Relaxed point defects in HfGeNi (F-43m)

Each is one defect in a periodic cell, named by the atoms that it adds and removes. Nearby atoms may have rearranged, and its site needn't be the most stable one. Unless it was free, the lattice is the bulk crystal's, which may come from another functional.

One Hf vacancy (Ge16Hf15Ni16, charge -1, atomic moments summing to 0.9 μB), relaxed in r2SCAN+rVV10:
47
Lattice="-5.8006 5.8006 -5.8006 5.8006 5.8006 -5.8006 -5.8006 -5.8006 -5.8006" pbc="T T T"
Hf -5.787 2.922 -14.522
Ni -4.33 4.332 -13.042
Hf -5.791 0.003 -11.602
Ge -2.876 0.004 -11.601
Ge -5.801 2.898 -11.6
Hf -2.882 2.882 -11.586
Ge -2.899 5.803 -11.601
Ni -10.219 1.365 -10.24
Ni -7.268 4.332 -10.164
Ni -4.362 1.474 -10.131
Ni -1.473 4.361 -10.13
Hf -5.786 -2.919 -8.681
Hf -8.719 -0.021 -8.721
Ge -5.8 0.002 -8.704
Hf -2.882 0.018 -8.722
Ge -0.002 0.001 -8.711
Ge -8.721 2.876 -8.728
Hf -5.815 2.929 -8.675
Ge -2.914 2.921 -8.682
Hf -0.012 2.881 -8.723
Hf -2.924 5.821 -8.679
Ge 0 5.801 -8.699
Ni -4.33 -1.437 -7.273
Ni -7.268 1.441 -7.272
Ni 1.439 4.336 -7.269
Ni -1.435 7.262 -7.267
Ni -1.473 1.475 -7.243
Ni -4.433 4.446 -7.158
Ni 4.414 7.176 -7.181
Ge -5.804 -2.907 -5.803
Hf -2.92 -2.918 -5.826
Hf -5.8 -0.002 -5.802
Ge -2.899 0.001 -5.799
Hf 0 0.002 -5.806
Ge -5.799 2.898 -5.799
Hf -2.923 2.924 -5.784
Ge 0 2.904 -5.801
Hf 2.92 2.923 -5.824
Ge -2.899 5.802 -5.801
Ni 1.469 1.47 -4.364
Ni 4.415 4.423 -4.429
Ni -4.331 1.441 -4.335
Ni -1.435 4.337 -4.342
Hf -2.881 -0.019 -2.881
Ge 0.001 0.004 -2.907
Ge -2.88 2.88 -2.88
Ge 2.922 2.924 -2.925

One Ge vacancy (Ge15Hf16Ni16, charge -4), relaxed in r2SCAN+rVV10:
47
Lattice="-5.8006 5.8006 -5.8006 5.8006 5.8006 -5.8006 -5.8006 -5.8006 -5.8006" pbc="T T T"
Ge -5.806 5.793 -14.543
Ni -4.324 4.37 -13.078
Ni -7.273 1.472 -13.039
Ni -1.372 7.163 -12.968
Hf -5.742 5.858 -11.665
Ge -2.946 0.012 -11.591
Ge -5.795 2.94 -11.61
Hf -2.9 2.901 -11.604
Ge -2.855 5.789 -11.591
Hf -5.862 0.059 -11.547
Hf -8.699 2.9 -11.459
Ni -10.224 1.362 -10.244
Ni -4.328 7.271 -10.176
Ni -7.272 -1.433 -10.135
Ni -4.38 1.478 -10.127
Ni -1.42 4.322 -10.126
Ge -5.796 -0.004 -8.664
Hf -2.899 0.004 -8.704
Hf -8.697 0.147 -8.706
Hf -5.964 2.898 -8.707
Ge -2.9 2.901 -8.703
Hf 0.163 2.902 -8.705
Hf -2.901 5.796 -8.704
Ge -0.004 5.805 -8.663
Hf 0.001 8.702 -8.705
Ni -1.419 1.482 -7.286
Ni -4.381 4.317 -7.288
Ni -4.326 -1.472 -7.238
Ni 1.37 4.438 -7.168
Hf 2.899 2.9 -5.95
Ge -5.807 -2.938 -5.811
Ge -2.856 0.016 -5.816
Ge -5.796 2.86 -5.798
Hf -2.9 2.901 -5.812
Ge -0.003 2.941 -5.799
Ge -2.944 5.786 -5.818
Hf -5.74 -0.059 -5.747
Ni -1.376 -1.362 -4.443
Ni 4.327 4.33 -4.377
Ni -4.33 1.431 -4.334
Hf -2.904 -0.146 -2.905
Ge 0.005 0.008 -2.943
Ge -2.9 2.901 -2.901
Hf 0 2.899 -2.904
Ge 2.9 2.901 -2.901
Ni -1.475 1.428 -1.477
Hf -0.058 -0.058 -0.063

One Ge vacancy (Ge15Hf16Ni16, charge -3, atomic moments summing to 0.7 μB), relaxed in r2SCAN+rVV10:
47
Lattice="-5.8006 5.8006 -5.8006 5.8006 5.8006 -5.8006 -5.8006 -5.8006 -5.8006" pbc="T T T"
Ni -4.424 7.157 -16.021
Ge -5.811 5.787 -14.535
Ni -4.337 4.358 -13.07
Ni -7.279 1.479 -13.029
Ge -2.936 0.009 -11.595
Hf -5.855 0.051 -11.558
Ge -5.798 2.928 -11.604
Hf -2.897 2.901 -11.606
Ge -2.869 5.798 -11.599
Hf -8.707 2.892 -11.437
Ni -7.264 -1.444 -10.139
Ni -4.365 1.466 -10.133
Ni -1.427 4.334 -10.134
Ge -5.793 -0.007 -8.679
Hf -2.897 -0.003 -8.703
Hf -8.705 0.089 -8.713
Hf -5.881 2.897 -8.707
Ge -2.888 2.901 -8.703
Hf 0.129 2.902 -8.706
Hf 2.891 5.713 -8.698
Hf -2.897 5.803 -8.704
Ge -0.009 5.81 -8.672
Hf -0.01 8.701 -8.705
Ni -1.426 1.469 -7.279
Ni -4.367 4.329 -7.282
Ni -4.325 -1.475 -7.229
Ni -7.173 1.367 -7.2
Ni 1.372 4.442 -7.192
Hf 2.893 2.908 -5.971
Ge -5.806 -2.933 -5.807
Hf -5.757 -0.046 -5.763
Ge -2.87 0.006 -5.807
Hf 0.043 0.046 -5.849
Ge -5.801 2.872 -5.804
Hf -2.897 2.901 -5.809
Ge -0.002 2.936 -5.803
Ge -2.935 5.79 -5.813
Ni -1.373 -1.366 -4.413
Ni 1.472 1.473 -4.384
Ni 4.321 4.322 -4.385
Ni -4.342 1.443 -4.343
Ge 0.008 0.01 -2.928
Ge -2.902 2.901 -2.901
Hf 0.01 2.9 -2.905
Ge 2.898 2.901 -2.901
Ni -1.467 1.44 -1.473
Hf -0.051 -0.05 -0.051

Hf in place of one Ni atom (Ge16Hf17Ni15, charge +2), loosely relaxed in r2SCAN+rVV10:
48
Lattice="-5.8006 5.8006 -5.8006 5.8006 5.8006 -5.8006 -5.8006 -5.8006 -5.8006" pbc="T T T"
Hf -5.82 2.902 -14.499
Ni -4.356 4.322 -13.033
Hf -8.54 3.055 -11.764
Ge -2.933 0.006 -11.594
Ge -5.763 2.895 -11.594
Hf -2.915 2.905 -11.615
Ge -0.06 2.922 -11.628
Ge -2.914 5.82 -11.573
Hf -0.011 5.792 -11.606
Hf -2.88 8.704 -11.615
Ni -4.35 1.446 -10.163
Ni -7.205 4.382 -10.155
Ni -1.492 4.385 -10.161
Ni -4.349 7.25 -10.157
Hf 1.435 1.456 -10.132
Hf -5.817 -2.898 -8.702
Ge -5.757 0.011 -8.709
Hf -2.919 -0.009 -8.7
Ge -0.074 -0.027 -8.68
Ge -8.624 2.918 -8.686
Hf -5.78 2.904 -8.701
Ge -2.944 2.887 -8.712
Ge -5.78 5.816 -8.745
Hf -2.884 5.797 -8.7
Ge 0.021 5.839 -8.717
Ge 2.882 8.661 -8.717
Hf -8.521 -0.165 -8.547
Hf -0.19 3.077 -8.531
Ni -4.355 -1.425 -7.287
Ni -4.343 4.316 -7.29
Ni -1.413 7.247 -7.287
Ni -1.496 1.444 -7.22
Ni -7.201 1.451 -7.221
Ni 1.46 4.376 -7.231
Hf -5.951 5.631 -5.972
Ge -2.913 0.034 -5.782
Hf -0.014 -0.005 -5.813
Ge -5.783 2.859 -5.783
Hf -2.887 2.906 -5.805
Ge 0.019 2.882 -5.769
Ge -2.848 5.782 -5.821
Hf 0.015 5.792 -5.813
Ni -4.348 1.448 -4.352
Ni -1.409 4.315 -4.359
Ni 4.311 4.315 -4.354
Hf -2.878 -0.008 -2.898
Ge 2.882 2.883 -2.943
Ni -1.485 1.449 -1.487

Hf in place of one Ni atom (Ge16Hf17Ni15, charge +4), loosely relaxed in r2SCAN+rVV10:
48
Lattice="-5.8006 5.8006 -5.8006 5.8006 5.8006 -5.8006 -5.8006 -5.8006 -5.8006" pbc="T T T"
Ni -7.183 4.37 -15.901
Ge -8.688 2.885 -14.474
Ge -5.989 5.482 -14.193
Ni -1.464 7.24 -13.062
Ni -7.275 1.452 -13.029
Ni -4.32 4.343 -13.049
Hf -5.829 0.025 -11.575
Ge -2.906 0.038 -11.564
Hf -8.736 2.848 -11.56
Ge -5.828 2.89 -11.594
Hf -2.912 2.898 -11.615
Ge -2.884 5.806 -11.617
Hf -2.837 8.717 -11.58
Hf -5.773 5.782 -11.519
Ni -4.367 1.457 -10.163
Ni -7.279 4.32 -10.162
Ni -1.397 4.312 -10.204
Ni -7.264 -1.445 -10.149
Ni -4.288 7.242 -10.14
Hf 0.511 1.454 -10.04
Ge -5.742 5.792 -8.788
Hf -8.653 0.021 -8.731
Ge -5.808 0.008 -8.711
Hf -2.938 0.006 -8.717
Hf -5.841 2.874 -8.726
Ge -2.937 2.854 -8.748
Ge 2.764 2.897 -8.673
Hf -2.842 5.773 -8.719
Ge 0.068 5.906 -8.708
Hf 0.032 8.619 -8.696
Hf -0.267 3.339 -8.246
Ni -4.323 -1.427 -7.282
Ni -1.391 1.38 -7.281
Ni -4.274 4.252 -7.344
Ni -7.201 -4.318 -7.243
Ni 1.544 4.442 -7.15
Hf -5.955 5.448 -6.154
Ge -5.873 -2.69 -6.036
Hf -5.784 0.044 -5.825
Ge -2.892 -0.036 -5.793
Ge -5.738 2.798 -5.804
Hf -2.844 2.869 -5.824
Ge -3.012 5.776 -5.799
Ge 0.072 2.888 -5.671
Ni -4.292 1.442 -4.359
Hf 0.02 2.913 -2.95
Hf -2.841 0.002 -2.883
Ge -2.883 2.908 -2.916

Hf in place of one Ni atom (Ge16Hf17Ni15, charge +3, atomic moments summing to 0.8 μB), loosely relaxed in r2SCAN+rVV10:
48
Lattice="-5.8006 5.8006 -5.8006 5.8006 5.8006 -5.8006 -5.8006 -5.8006 -5.8006" pbc="T T T"
Ni -4.352 4.317 -13.031
Hf -8.535 3.057 -11.763
Ge -2.933 0.008 -11.592
Ge -5.765 2.891 -11.591
Hf -2.914 2.899 -11.611
Ge -0.046 2.934 -11.646
Ge -2.914 5.812 -11.575
Hf -2.879 8.708 -11.607
Ni -4.35 1.446 -10.16
Ni -7.2 4.386 -10.16
Ni -1.484 4.377 -10.161
Ni -4.347 7.249 -10.162
Hf 1.43 1.474 -10.103
Ge -0.064 -0.055 -8.67
Ge -5.765 0.012 -8.713
Hf -2.918 -0.01 -8.703
Ge -8.624 2.947 -8.67
Hf -5.779 2.905 -8.702
Ge -2.937 2.885 -8.716
Ge -5.779 5.814 -8.747
Hf -2.89 5.796 -8.703
Ge 0.023 5.838 -8.714
Hf -0.019 8.694 -8.7
Ge 2.881 8.662 -8.716
Hf -8.542 -0.16 -8.55
Hf -0.169 3.078 -8.529
Ni -4.353 -1.426 -7.285
Ni -4.341 4.317 -7.288
Ni -1.418 7.241 -7.282
Ni -7.205 1.445 -7.226
Ni -1.488 1.446 -7.228
Ni 1.457 4.381 -7.227
Hf -5.97 5.619 -5.982
Hf -5.805 0 -5.808
Ge -2.911 0.031 -5.789
Hf -0.008 -0.007 -5.807
Ge -5.784 2.857 -5.789
Hf -2.894 2.898 -5.807
Ge 0.02 2.888 -5.768
Ge -2.87 5.773 -5.831
Hf 0.014 5.796 -5.81
Ni -4.347 1.446 -4.354
Ni -1.418 4.323 -4.362
Ni 4.307 4.31 -4.353
Hf -2.874 0.002 -2.895
Hf -0.014 2.902 -2.906
Ge 2.882 2.884 -2.942
Ni -1.485 1.456 -1.486

Hf in place of one Ni atom (Ge16Hf17Ni15, charge -1, atomic moments summing to 0.8 μB), loosely relaxed in r2SCAN+rVV10:
48
Lattice="-5.8006 5.8006 -5.8006 5.8006 5.8006 -5.8006 -5.8006 -5.8006 -5.8006" pbc="T T T"
Ni -4.339 4.342 -13.048
Ge -0.256 3.112 -11.849
Hf -8.384 2.992 -11.737
Ge -8.719 0.019 -11.597
Hf -5.812 -0.005 -11.58
Ge -2.912 0 -11.572
Ge -5.704 2.89 -11.59
Hf -2.923 2.892 -11.606
Hf -5.782 5.795 -11.612
Ge -2.896 5.8 -11.584
Hf -0.006 5.814 -11.596
Hf -2.883 8.688 -11.61
Ni -7.247 -1.459 -10.139
Ni -4.346 1.43 -10.138
Ni -1.455 4.348 -10.119
Ni -7.176 4.386 -10.132
Ni -4.326 7.232 -10.148
Ni -1.474 10.091 -10.129
Hf -8.702 -0.004 -8.706
Ge -5.79 -0.011 -8.691
Hf -2.89 -0.031 -8.677
Ge 0.009 0.013 -8.712
Hf -5.804 2.875 -8.699
Ge -2.917 2.866 -8.7
Ge 2.902 2.903 -8.694
Ge -5.77 5.796 -8.717
Hf -2.877 5.775 -8.683
Ge 0.038 5.806 -8.703
Ge -2.902 8.673 -8.725
Hf 0.021 8.706 -8.705
Hf -0.121 2.998 -8.428
Ni -4.323 -1.458 -7.259
Ni -4.339 4.278 -7.294
Ni -1.371 7.214 -7.308
Ni -7.241 1.429 -7.243
Ni -1.488 1.41 -7.186
Ni 1.467 4.396 -7.172
Hf -5.892 5.579 -5.899
Ge -2.905 0.007 -5.775
Ge -5.789 2.829 -5.797
Hf -2.89 2.909 -5.789
Ge 0.012 2.898 -5.714
Hf -4.567 -4.057 -4.595
Ni -4.335 1.44 -4.349
Hf -2.884 -0.031 -2.892
Ge -2.904 2.879 -2.909
Hf -0.01 2.886 -2.933
Ni -1.477 1.405 -1.483

Hf in place of one Ge atom (Ge15Hf17Ni16, charge +6), loosely relaxed in r2SCAN+rVV10:
48
Lattice="-5.8006 5.8006 -5.8006 5.8006 5.8006 -5.8006 -5.8006 -5.8006 -5.8006" pbc="T T T"
Hf -5.779 5.821 -17.374
Ni -7.232 4.367 -15.931
Hf -2.913 5.605 -14.501
Ge -5.806 5.792 -14.442
Ni -1.522 7.284 -13.096
Ni -1.433 1.462 -13.027
Ni -4.393 4.315 -13.025
Ge -8.654 -0.004 -11.593
Ge -5.821 2.825 -11.597
Hf -2.914 2.889 -11.589
Ge -0.004 2.95 -11.596
Ge -2.971 5.796 -11.606
Hf -0.056 5.825 -11.645
Ge -0.014 8.753 -11.597
Ni -4.345 1.415 -10.178
Ni -1.482 4.36 -10.178
Ni 1.406 7.259 -10.187
Ni -10.108 1.48 -10.109
Ge -5.816 -0.01 -8.77
Ge -0.012 5.792 -8.771
Hf -2.916 0.002 -8.702
Hf -5.65 2.892 -8.698
Ge -2.914 2.886 -8.708
Hf -0.175 2.888 -8.698
Hf 2.885 2.887 -8.699
Hf -2.91 5.773 -8.702
Hf 2.886 5.973 -8.701
Hf -0.013 8.686 -8.698
Ge 2.886 8.689 -8.707
Ni -4.394 -1.431 -7.274
Ni 1.497 4.293 -7.295
Ni -1.432 7.206 -7.273
Ni -1.485 1.414 -7.233
Ni -4.342 4.361 -7.233
Hf -2.913 -2.911 -5.984
Ge -2.972 -0.018 -5.793
Hf -0.049 -0.047 -5.772
Ge -0.013 2.823 -5.796
Hf -2.913 2.89 -5.818
Hf 0.033 5.748 -5.846
Ge 2.946 5.785 -5.804
Hf 2.887 2.889 -5.614
Ni -1.432 4.319 -4.386
Ni -1.52 -1.505 -4.308
Ni 1.406 1.407 -4.33
Hf -0.013 2.894 -2.9
Ge 2.887 2.887 -2.899
Ge -0.019 -0.009 -2.84

Ni in place of one Hf atom (Ge16Hf15Ni17, charge +4, atomic moments summing to 3.5 μB), relaxed in r2SCAN+rVV10:
48
Lattice="-5.8006 5.8006 -5.8006 5.8006 5.8006 -5.8006 -5.8006 -5.8006 -5.8006" pbc="T T T"
Hf -2.992 5.89 -14.591
Hf -5.79 2.897 -14.466
Ni -4.325 4.38 -13.066
Ni -1.462 7.256 -13.061
Ni -1.373 1.437 -12.966
Ni -7.256 1.475 -13.023
Hf -5.779 0.007 -11.593
Ge -2.925 0.005 -11.602
Ge -5.815 2.909 -11.589
Hf -2.91 2.942 -11.578
Ge -0.048 2.962 -11.645
Ge -2.887 5.816 -11.621
Hf 0.01 5.822 -11.586
Ni -10.764 0.828 -10.769
Ni -1.37 -1.362 -10.167
Ni -7.254 -1.422 -10.126
Ni -4.324 1.462 -10.14
Ni -1.425 4.343 -10.127
Hf 0.084 2.822 -8.779
Hf -5.79 -2.868 -8.702
Ge -2.882 -2.882 -8.652
Ge -8.685 -2.847 -8.688
Ge -5.816 0.011 -8.691
Hf -2.912 0.025 -8.658
Hf -5.77 2.892 -8.707
Ge -2.847 2.911 -8.692
Ge -5.79 5.806 -8.733
Hf -2.868 5.826 -8.706
Ge 0.011 5.785 -8.687
Hf 2.898 5.824 -8.697
Ge -0.046 -0.04 -8.639
Ge -8.619 2.976 -8.624
Ni -1.424 1.473 -7.26
Ni 1.45 4.334 -7.267
Ni -4.325 -1.462 -7.221
Ni -4.369 4.426 -7.174
Ni 5.157 5.157 -6.442
Ge -2.84 5.747 -5.856
Ge -2.888 -0.019 -5.786
Hf 0.009 0.012 -5.779
Ge -5.787 2.871 -5.795
Hf -2.865 2.895 -5.777
Ge 0.013 2.912 -5.816
Hf 2.901 2.905 -5.776
Hf -2.988 -2.987 -5.713
Ni -1.462 -1.461 -4.345
Ni -4.331 1.479 -4.332
Ni 1.469 1.469 -4.326

Ni in place of one Hf atom (Ge16Hf15Ni17, charge +3, atomic moments summing to 2.7 μB), loosely relaxed in r2SCAN+rVV10:
48
Lattice="-5.8006 5.8006 -5.8006 5.8006 5.8006 -5.8006 -5.8006 -5.8006 -5.8006" pbc="T T T"
Hf -5.789 2.918 -14.475
Ge -2.885 2.912 -14.485
Hf -2.942 5.814 -14.542
Ni -7.24 1.472 -13.051
Ni -1.474 7.244 -13.066
Ni -1.36 1.396 -12.954
Ni -4.328 4.352 -13.044
Ge -2.959 0.01 -11.603
Hf -8.743 2.857 -11.589
Ge -5.798 2.898 -11.601
Hf -2.887 2.936 -11.573
Ge -0.021 2.945 -11.619
Ge -2.897 5.808 -11.6
Hf 0.002 5.807 -11.595
Ni -10.379 1.209 -10.391
Ni -1.353 -1.346 -10.206
Ni -7.24 -1.448 -10.129
Ni -4.333 1.457 -10.143
Ni -1.449 4.36 -10.126
Ni -4.327 7.271 -10.13
Ge -5.794 5.793 -8.763
Hf -5.786 -2.878 -8.685
Ge -2.884 -2.881 -8.693
Ge -5.798 0 -8.702
Hf -2.886 0.024 -8.665
Ge -0.018 -0.013 -8.656
Hf -5.814 2.888 -8.712
Ge -2.888 2.914 -8.687
Hf 0.014 2.856 -8.744
Hf -2.877 5.827 -8.685
Ge 0.001 5.802 -8.695
Hf 2.896 5.782 -8.699
Ni 1.433 4.327 -7.273
Ni -4.329 -1.444 -7.248
Ni -1.449 1.474 -7.24
Ni -4.397 4.418 -7.182
Ni 5 5.017 -6.577
Ge -2.898 0.001 -5.796
Hf 0.003 0.006 -5.793
Ge -5.787 2.839 -5.812
Hf -2.874 2.916 -5.775
Ge 0.002 2.906 -5.8
Hf 2.899 2.905 -5.814
Ge -2.869 5.781 -5.822
Hf -0.002 5.797 -5.803
Ni -1.472 -1.465 -4.358
Ni -4.327 1.474 -4.33
Ge -2.9 -2.9 -2.9

Ni in place of one Ge atom (Ge15Hf16Ni17, charge -2, atomic moments summing to 1.7 μB), loosely relaxed in r2SCAN+rVV10:
48
Lattice="-5.8006 5.8006 -5.8006 5.8006 5.8006 -5.8006 -5.8006 -5.8006 -5.8006" pbc="T T T"
Hf -2.909 5.902 -14.497
Ni -4.339 4.362 -13.07
Ni -7.268 1.466 -13.042
Hf -5.833 0.033 -11.574
Ge -2.928 0.008 -11.597
Ge -5.795 2.922 -11.607
Hf -2.901 2.899 -11.61
Ge -0.01 2.878 -11.609
Ge -2.877 5.797 -11.599
Ni 1.38 1.409 -10.195
Ni -7.18 4.394 -10.199
Ni -1.467 10.133 -10.177
Ni -7.266 -1.435 -10.141
Ni -4.357 1.463 -10.142
Ni -1.447 4.341 -10.145
Ge -5.795 -0.004 -8.683
Hf -2.899 -0.005 -8.707
Ge -0.012 -0.009 -8.728
Ni -8.708 2.886 -8.737
Hf -5.865 2.913 -8.693
Ge -2.901 2.902 -8.7
Hf 0.058 2.895 -8.702
Hf -2.903 5.808 -8.706
Ge -0.008 5.807 -8.682
Hf -0.001 8.701 -8.705
Ge 2.9 8.698 -8.7
Ni -1.449 1.458 -7.263
Ni -4.353 4.343 -7.263
Ni -4.336 -1.465 -7.243
Ni -7.177 1.401 -7.212
Ni 1.373 4.4 -7.21
Hf 2.905 2.907 -5.931
Hf -5.769 -0.033 -5.773
Ge -2.879 0.005 -5.805
Hf 0.033 0.032 -5.837
Ge -5.792 2.875 -5.795
Hf -2.902 2.9 -5.798
Ge -0.007 2.924 -5.798
Ge -2.924 5.798 -5.805
Hf -2.905 -2.897 -5.703
Ni 1.467 1.47 -4.379
Ni -4.336 1.431 -4.338
Hf -2.891 -0.113 -2.893
Ge 0.011 0.012 -2.929
Hf 0 2.9 -2.905
Ge 2.9 2.902 -2.911
Ni -1.464 1.434 -1.47
Hf -0.035 -0.032 -0.037

Ni in place of one Ge atom (Ge15Hf16Ni17, charge -1, atomic moments summing to 0.9 μB), loosely relaxed in r2SCAN+rVV10:
48
Lattice="-5.8006 5.8006 -5.8006 5.8006 5.8006 -5.8006 -5.8006 -5.8006 -5.8006" pbc="T T T"
Hf -2.9 5.883 -14.493
Ni -7.259 1.46 -13.051
Ni -4.337 4.364 -13.069
Hf -2.893 8.7 -11.675
Hf -5.817 0.022 -11.584
Ge -2.914 0.006 -11.599
Ge -5.798 2.911 -11.608
Hf -2.901 2.899 -11.611
Ge -2.889 5.794 -11.596
Ni 1.397 1.43 -10.189
Ni -7.194 4.376 -10.203
Ni -1.454 10.144 -10.165
Ni -7.262 -1.435 -10.143
Ni -4.356 1.46 -10.147
Ni -1.454 4.342 -10.149
Ge -5.799 -0.003 -8.691
Hf -2.901 -0.002 -8.705
Ge -0.007 -0.004 -8.713
Ni -8.699 2.89 -8.726
Hf -5.851 2.906 -8.696
Ge -2.908 2.903 -8.701
Hf 0.022 2.906 -8.705
Hf -2.903 5.806 -8.705
Ge -0.005 5.805 -8.693
Hf 0.005 8.701 -8.707
Ni -4.344 -1.459 -7.253
Ni -1.452 1.461 -7.263
Ni -4.354 4.345 -7.259
Ni -7.196 1.42 -7.215
Ni 1.388 4.377 -7.213
Ge -5.808 -2.908 -5.807
Hf -2.905 -2.886 -5.753
Hf -5.78 -0.024 -5.781
Ge -2.891 0.011 -5.811
Hf 0.019 0.024 -5.829
Ge -5.797 2.882 -5.796
Hf -2.904 2.899 -5.797
Ge -0.004 2.911 -5.799
Hf -5.816 5.78 -5.826
Ge -2.905 5.796 -5.807
Ni 1.458 1.462 -4.365
Ni -4.338 1.43 -4.339
Hf -2.897 -0.102 -2.907
Ge 0.005 0.008 -2.921
Ge -2.899 2.893 -2.899
Hf -0.006 2.899 -2.904
Ge 2.901 2.903 -2.91
Ni -1.461 1.429 -1.467

One interstitial Ni atom (Ge36Hf36Ni37, charge +3, atomic moments summing to 2.6 μB), relaxed in r2SCAN+rVV10:
109
Lattice="0 -5.8006 11.6011 11.6011 0 5.8006 -5.8006 11.6011 0" pbc="T T T"
Ni 1.447 1.449 1.448
Ni -1.452 4.349 1.447
Ge 0.006 -0.002 2.881
Hf 2.912 -0.005 2.887
Hf 0.002 2.899 2.893
Ge 2.896 2.9 2.899
Hf -2.897 5.807 2.892
Ge -0.003 5.802 2.899
Hf 2.897 5.8 2.898
Ge -2.891 8.695 2.888
Hf 0.002 8.696 2.904
Ge 0.003 11.599 2.902
Ni 1.481 -1.479 4.319
Ni 1.453 4.354 4.344
Ni 4.35 7.249 4.345
Ni 4.344 1.443 4.354
Ni -1.449 1.45 4.393
Ni -1.446 7.244 4.354
Ni 1.452 10.149 4.351
Hf 0.072 -0.071 5.728
Ge 2.914 -0.002 5.795
Hf 5.807 -0.003 5.802
Ge 8.701 0 5.796
Ge 0.023 2.928 5.775
Hf 2.904 2.898 5.798
Ge 5.79 2.892 5.807
Hf 8.701 2.886 5.804
Ge -2.905 5.814 5.794
Hf 0.005 5.804 5.801
Ge 2.897 5.802 5.8
Hf 5.788 5.795 5.806
Ge 8.695 5.796 5.809
Ge -5.794 8.692 5.793
Hf -2.886 8.695 5.799
Ge 0.002 8.705 5.8
Hf 2.903 8.698 5.8
Ge 5.8 8.701 5.794
Ni 7.254 7.248 7.238
Ni -4.348 7.252 7.248
Ni 4.354 10.154 7.249
Ni 4.35 -1.445 7.251
Ni -1.447 1.445 7.256
Ni 7.255 1.447 7.256
Ni 1.404 1.451 7.251
Ni -1.449 4.305 7.252
Ni 4.339 4.348 7.253
Ni 1.447 7.252 7.252
Hf 0.005 -2.912 8.701
Ge 2.9 -2.895 8.697
Hf 5.801 -2.897 8.7
Ge 0.026 -0.022 8.725
Hf 2.909 -0.001 8.702
Ge 5.801 0.006 8.7
Hf 8.704 -0.006 8.693
Ge -2.924 2.927 8.722
Ge 2.911 2.908 8.705
Hf 5.795 2.898 8.692
Ge 8.697 2.906 8.686
Hf -2.899 5.806 8.702
Ge 0.003 5.819 8.705
Hf 2.909 5.813 8.703
Ge 5.794 5.809 8.693
Ge 2.902 8.706 8.7
Hf 5.806 8.691 8.687
Hf 0.073 2.97 8.772
Ni 7.247 -1.452 10.148
Ni -1.45 1.449 10.101
Ni 7.224 4.378 10.122
Ni -1.449 7.252 10.147
Ni 1.455 -1.455 10.155
Ni 4.35 1.453 10.152
Ni -4.354 4.356 10.152
Ni 1.48 4.382 10.181
Ni 4.354 7.262 10.154
Hf 8.634 2.964 11.531
Ge -0.003 -2.898 11.596
Hf 2.903 -2.904 11.602
Ge 5.8 -2.896 11.603
Hf 8.703 -2.907 11.603
Hf 0 -0.004 11.608
Ge 2.895 0.004 11.599
Hf 5.793 -0.004 11.6
Ge 8.679 -0.021 11.575
Hf -2.899 2.9 11.602
Ge 0.002 2.906 11.613
Hf 2.905 2.898 11.612
Ge 5.787 2.906 11.595
Ge -2.899 5.802 11.597
Hf 0.004 5.811 11.611
Ge 2.908 5.812 11.61
Hf 5.795 5.804 11.601
Ni 1.444 1.45 13.048
Ni 7.295 1.449 13.049
Ni -1.443 4.346 13.043
Ni 7.255 -4.345 13.057
Ni 4.35 -1.448 13.051
Ni 10.155 -1.406 13.053
Ni 4.357 4.346 13.053
Hf 5.789 -2.914 14.503
Ge 8.696 -2.913 14.504
Ge 5.782 -0.005 14.504
Ge 2.897 2.901 14.502
Hf 5.798 2.896 14.503
Hf 2.904 5.792 14.502
Ge 5.8 5.802 14.497
Hf 8.629 -0.074 14.569
Ni 10.152 -4.349 15.946
Ni 7.22 -1.482 15.979
Hf 5.801 5.8 17.397
